Relaxed crystal structures

Ag6GeO4(SeO4) (I41/amd), relaxed in r2SCAN:
{"group": "I4_1/amd", "origin": 2, "cell": {"a": 7.08, "c": 18.338}, "sites": [["Ag", "8e", 0, 0.25, 0.1104], ["Ag", "16f", 0.2046, 0, 0], ["Ge", "4a", 0, 0.75, 0.125], ["Se", "4b", 0, 0.25, 0.375], ["O", "16h", 0, 0.0455, 0.8201], ["O", "16h", 0, 0.0582, 0.4262]]}

Ag6SnO4(SO4) (I41/amd), relaxed in r2SCAN:
{"group": "I4_1/amd", "origin": 2, "cell": {"a": 7.082, "c": 18.596}, "sites": [["Ag", "8e", 0, 0.25, 0.1066], ["Ag", "16f", 0.2169, 0, 0], ["Sn", "4a", 0, 0.75, 0.125], ["S", "4b", 0, 0.25, 0.375], ["O", "16h", 0, 0.0212, 0.8157], ["O", "16h", 0, 0.0778, 0.4207]]}

Ag6SiO4(SeO4) (I41/amd), relaxed in r2SCAN:
{"group": "I4_1/amd", "origin": 2, "cell": {"a": 7.026, "c": 18.117}, "sites": [["Ag", "8e", 0, 0.25, 0.1111], ["Ag", "16f", 0.2022, 0, 0], ["Si", "4a", 0, 0.75, 0.125], ["Se", "4b", 0, 0.25, 0.375], ["O", "16h", 0, 0.0578, 0.8231], ["O", "16h", 0, 0.057, 0.4268]]}

Ag6GeO4(SO4) (I41/amd), relaxed in r2SCANh:
{"group": "I4_1/amd", "origin": 2, "cell": {"a": 7.001, "c": 18.246}, "sites": [["Ag", "8e", 0, 0.25, 0.1108], ["Ag", "16f", 0.2111, 0, 0], ["Ge", "4a", 0, 0.75, 0.125], ["S", "4b", 0, 0.25, 0.375], ["O", "16h", 0, 0.0436, 0.8205], ["O", "16h", 0, 0.077, 0.4215]]}
